Relaxed point defects in Hf6IrN4 (Cmcm)

Each is one defect in a periodic cell, named by the atoms that it adds and removes. Nearby atoms may have rearranged, and its site needn't be the most stable one. Unless it was free, the lattice is the bulk crystal's, which may come from another functional.

One Hf vacancy (Hf59Ir10N40), relaxed in r2SCAN:
109
Lattice="-8.1236 -5.4742 0 0 -10.9484 0 0 -21.8969 17.0204" pbc="T T T"
Hf -6.494 -10.948 0
Hf -3.166 -10.948 0
Hf -4.957 -5.474 0
Hf -1.63 -5.474 0
N -4.861 -12.453 0.632
N -3.262 -6.979 0.632
N 0 -6.984 0.643
N -1.699 -12.54 0.676
N -6.424 -7.066 0.676
Hf -6.539 -13.992 1.353
Hf -3.28 -13.985 1.393
Hf -4.844 -8.511 1.393
Hf -1.585 -8.518 1.353
Hf 0 -2.981 1.361
N -4.907 -15.4 2.017
N -6.493 -9.915 2.013
N -3.217 -9.925 2.017
N -1.631 -4.441 2.013
N 0 -9.867 2.091
Hf -6.565 -16.864 2.509
Hf -1.558 -11.39 2.509
Hf -4.849 -11.413 2.581
Hf -3.275 -5.939 2.581
Hf 0 -5.934 2.589
Hf -6.496 -20.276 4.249
Ir -4.892 -18.209 4.234
Hf -4.879 -14.8 4.25
Hf -1.628 -14.802 4.249
Ir -6.483 -12.724 4.247
Ir -3.231 -12.734 4.234
Ir 0 -12.732 4.235
Hf -3.244 -9.326 4.25
Ir -1.64 -7.25 4.247
Hf 0 -9.287 4.293
Hf -6.503 -16.877 5.916
Hf -3.26 -16.878 5.921
Hf 0 -16.882 5.922
Hf -4.864 -11.404 5.921
Hf -1.621 -11.403 5.916
N -6.498 -20.867 6.489
N -3.248 -20.863 6.492
N -4.876 -15.389 6.492
N -1.626 -15.393 6.489
N 0 -9.912 6.502
Hf -4.875 -19.43 7.13
Hf -1.629 -19.428 7.139
Hf -6.495 -13.954 7.139
Hf -3.249 -13.956 7.13
Hf 0 -13.958 7.128
N -4.872 -23.41 7.866
N -6.499 -17.935 7.861
N -3.251 -17.936 7.866
N 0 -17.934 7.87
N -1.624 -12.461 7.861
Hf -6.496 -21.897 8.51
Hf -3.247 -21.897 8.51
Hf -4.876 -16.423 8.51
Hf -1.628 -16.423 8.51
Hf 0 -10.948 8.51
N -6.499 -25.858 9.16
N -4.872 -20.383 9.155
N -1.624 -20.384 9.16
N -3.251 -14.909 9.155
N 0 -14.911 9.151
Hf -4.875 -24.363 9.891
Hf -1.629 -24.366 9.882
Hf -6.495 -18.891 9.882
Hf -3.249 -18.889 9.891
Hf 0 -18.887 9.892
N -6.498 -22.927 10.531
N -3.248 -22.931 10.528
N 0 -22.933 10.519
N -4.876 -17.457 10.528
N -1.626 -17.452 10.531
Hf -6.503 -26.917 11.104
Hf -3.26 -26.915 11.099
Hf -4.864 -21.441 11.099
Hf -1.621 -21.443 11.104
Hf 0 -15.963 11.099
Hf 0 -23.558 12.727
Ir -6.483 -31.07 12.773
Hf -4.879 -28.993 12.771
Ir -4.892 -25.585 12.787
Ir -1.64 -25.596 12.773
Hf -6.496 -23.518 12.772
Hf -3.244 -23.519 12.771
Ir -3.231 -20.111 12.787
Ir 0 -20.113 12.785
Hf -1.628 -18.044 12.772
Hf -4.849 -32.381 14.439
Hf -3.275 -26.906 14.439
Hf 0 -26.911 14.431
Hf -6.565 -26.93 14.511
Hf -1.558 -21.456 14.511
N 0 -22.979 14.929
N -6.493 -33.879 15.007
N -4.907 -28.394 15.004
N -1.631 -28.405 15.007
N -3.217 -22.92 15.004
Hf -3.28 -29.808 15.627
Hf -4.844 -24.334 15.627
Hf 0 -29.865 15.659
Hf -6.539 -29.801 15.667
Hf -1.585 -24.327 15.667
N -1.699 -31.254 16.344
N -6.424 -25.779 16.344
N -4.861 -31.34 16.388
N -3.262 -25.866 16.388
N 0 -25.861 16.378

One Ir vacancy (Hf60Ir9N40), relaxed in r2SCAN:
109
Lattice="-8.1236 -5.4742 0 0 -10.9484 0 0 -21.8969 17.0204" pbc="T T T"
Hf -3.242 -10.961 0.022
Hf 0 -10.968 0.039
Hf -6.498 -10.943 0
Hf -4.882 -5.486 0.022
Hf -1.626 -5.468 0
N -1.645 -12.465 0.642
N -6.479 -6.991 0.642
N -4.885 -12.462 0.658
N -3.239 -6.987 0.658
N 0 -6.984 0.666
Hf 0 -3.003 1.333
Hf -6.504 -13.969 1.407
Hf -3.249 -13.949 1.385
Hf -4.875 -8.475 1.385
Hf -1.619 -8.494 1.407
N -4.906 -15.418 2.032
N -6.498 -9.886 2.014
N -3.218 -9.944 2.032
N -1.626 -4.412 2.014
N 0 -9.947 2.051
Hf -4.908 -11.37 2.586
Hf -3.216 -5.896 2.586
Hf 0 -5.87 2.587
Hf -6.522 -16.939 2.656
Hf -1.601 -11.465 2.656
Hf -6.537 -20.122 4.255
Ir -4.798 -18.202 4.255
Hf -4.895 -14.824 4.255
Hf -1.586 -14.648 4.255
Ir -6.514 -12.72 4.255
Ir -3.325 -12.727 4.255
Hf -3.229 -9.35 4.255
Hf 0 -9.316 4.255
Ir -1.609 -7.246 4.255
Hf -6.522 -16.939 5.855
Hf -3.216 -16.845 5.924
Hf 0 -16.819 5.923
Hf -1.601 -11.465 5.855
Hf -4.908 -11.37 5.924
N -3.218 -20.893 6.478
N -6.498 -20.834 6.496
N -4.906 -15.418 6.478
N -1.626 -15.36 6.496
N 0 -9.947 6.459
Hf -4.875 -19.423 7.125
Hf -1.619 -19.443 7.103
Hf -6.504 -13.969 7.103
Hf -3.249 -13.949 7.125
Hf 0 -13.951 7.177
N 0 -17.933 7.844
N -4.885 -23.41 7.853
N -6.479 -17.939 7.868
N -3.239 -17.936 7.853
N -1.645 -12.465 7.868
Hf -6.498 -21.891 8.51
Hf -3.242 -21.909 8.488
Hf -4.882 -16.435 8.488
Hf -1.626 -16.417 8.51
Hf 0 -10.968 8.471
N -6.508 -25.871 9.13
N -4.863 -20.387 9.15
N -1.616 -20.397 9.13
N -3.26 -14.912 9.15
N 0 -14.909 9.178
Hf -4.876 -24.366 9.877
Hf -1.631 -24.369 9.885
Hf -6.493 -18.894 9.885
Hf -3.248 -18.891 9.877
Hf 0 -18.892 9.875
N -6.499 -22.939 10.524
N -3.25 -22.934 10.522
N 0 -22.929 10.516
N -4.873 -17.46 10.522
N -1.624 -17.465 10.524
Hf -6.498 -26.92 11.085
Hf -3.251 -26.922 11.093
Hf -4.873 -21.448 11.093
Hf -1.625 -21.445 11.085
Hf 0 -15.98 11.098
Ir -6.497 -31.061 12.765
Hf -4.874 -29.003 12.765
Ir -4.878 -25.597 12.765
Ir -1.627 -25.586 12.765
Hf -6.498 -23.535 12.765
Hf -3.25 -23.529 12.765
Hf 0 -23.523 12.765
Ir -3.246 -20.122 12.765
Ir 0 -20.129 12.765
Hf -1.626 -18.061 12.765
Hf -4.873 -32.397 14.438
Hf -6.498 -26.92 14.446
Hf -3.251 -26.922 14.438
Hf 0 -26.928 14.433
Hf -1.625 -21.445 14.446
N -6.499 -33.887 15.007
N -4.873 -28.408 15.008
N -1.624 -28.413 15.007
N -3.25 -22.934 15.008
N 0 -22.929 15.015
Hf -6.493 -29.843 15.646
Hf -1.631 -24.369 15.646
Hf -3.248 -29.84 15.653
Hf 0 -29.841 15.656
Hf -4.876 -24.366 15.653
N -4.863 -31.335 16.381
N -1.616 -31.345 16.401
N -6.508 -25.871 16.401
N -3.26 -25.861 16.381
N 0 -25.857 16.352

One N vacancy (Hf60Ir10N39), relaxed in r2SCAN:
109
Lattice="-8.1236 -5.4742 0 0 -10.9484 0 0 -21.8969 17.0204" pbc="T T T"
Hf -6.507 -10.928 0
Hf -1.617 -5.454 0
N -4.832 -12.465 0.644
N -1.615 -12.455 0.643
N -6.509 -6.981 0.643
N -3.291 -6.99 0.644
Hf -6.481 -13.963 1.387
Hf -3.262 -13.967 1.384
Hf -4.862 -8.493 1.384
Hf -1.642 -8.489 1.387
Hf 0 -3.043 1.378
N -4.872 -15.4 2.018
N -6.484 -9.892 2.035
N -3.252 -9.925 2.018
N 0 -9.931 2.031
N -1.64 -4.418 2.035
Hf -6.499 -16.872 2.581
Hf -4.898 -11.416 2.572
Hf -1.625 -11.398 2.581
Hf -3.226 -5.942 2.572
Hf 0 -5.938 2.59
Hf -6.501 -20.273 4.25
Hf -1.623 -14.799 4.25
Hf 0 -9.319 4.238
Ir -4.874 -18.21 4.256
Hf -4.877 -14.797 4.259
Ir -6.499 -12.728 4.273
Ir -3.25 -12.736 4.256
Ir 0 -12.735 4.262
Hf -3.247 -9.322 4.259
Ir -1.625 -7.253 4.273
Hf -6.5 -16.875 5.924
Hf -3.25 -16.878 5.93
Hf 0 -16.878 5.932
Hf -4.874 -11.403 5.93
Hf -1.623 -11.401 5.924
N -6.498 -20.86 6.493
N -3.249 -20.861 6.493
N -4.875 -15.386 6.493
N -1.625 -15.385 6.493
N 0 -9.913 6.493
Hf -4.875 -19.428 7.132
Hf -1.625 -19.431 7.13
Hf -6.499 -13.957 7.13
Hf -3.248 -13.954 7.132
Hf 0 -13.953 7.13
N -4.875 -23.413 7.869
N -6.498 -17.939 7.865
N -3.248 -17.939 7.869
N 0 -17.938 7.872
N -1.625 -12.465 7.865
Hf -6.497 -21.896 8.513
Hf -3.25 -21.898 8.51
Hf -4.873 -16.424 8.51
Hf -1.626 -16.422 8.513
Hf 0 -10.953 8.508
N -6.501 -25.857 9.151
N -4.874 -20.382 9.155
N -1.623 -20.383 9.151
N -3.25 -14.908 9.155
N 0 -14.911 9.155
Hf -4.873 -24.366 9.891
Hf -1.626 -24.368 9.888
Hf -6.497 -18.893 9.888
Hf -3.251 -18.892 9.891
Hf 0 -18.893 9.897
N -6.499 -22.935 10.527
N -3.251 -22.936 10.529
N 0 -22.936 10.525
N -4.872 -17.462 10.529
N -1.624 -17.461 10.527
Hf -6.497 -26.921 11.09
Hf -3.249 -26.918 11.096
Hf -4.875 -21.444 11.096
Hf -1.627 -21.447 11.09
Hf 0 -15.972 11.097
Ir 0 -20.118 12.745
Ir -6.509 -31.055 12.766
Hf -4.874 -29.003 12.773
Ir -4.876 -25.587 12.762
Ir -1.614 -25.581 12.766
Hf -6.499 -23.523 12.77
Hf -3.25 -23.529 12.773
Hf 0 -23.518 12.758
Ir -3.248 -20.113 12.762
Hf -1.625 -18.049 12.77
Hf -4.882 -32.385 14.43
Hf -6.506 -26.908 14.427
Hf -3.242 -26.911 14.43
Hf -1.618 -21.434 14.427
Hf 0 -26.946 14.466
N -6.476 -33.872 14.986
N -4.871 -28.41 15.003
N -1.648 -28.398 14.986
N -3.253 -22.936 15.003
N 0 -22.929 15.002
Hf 0 -29.847 15.624
Hf -6.509 -29.843 15.65
Hf -3.204 -29.828 15.652
Hf -4.92 -24.354 15.652
Hf -1.615 -24.369 15.65
N -1.652 -31.355 16.376
N -4.871 -31.323 16.373
N -6.471 -25.881 16.376
N -3.252 -25.848 16.373
N 0 -25.803 16.353
Hf -3.267 -32.846 17.017
Hf 0 -32.793 17.012
Hf -4.857 -27.372 17.017
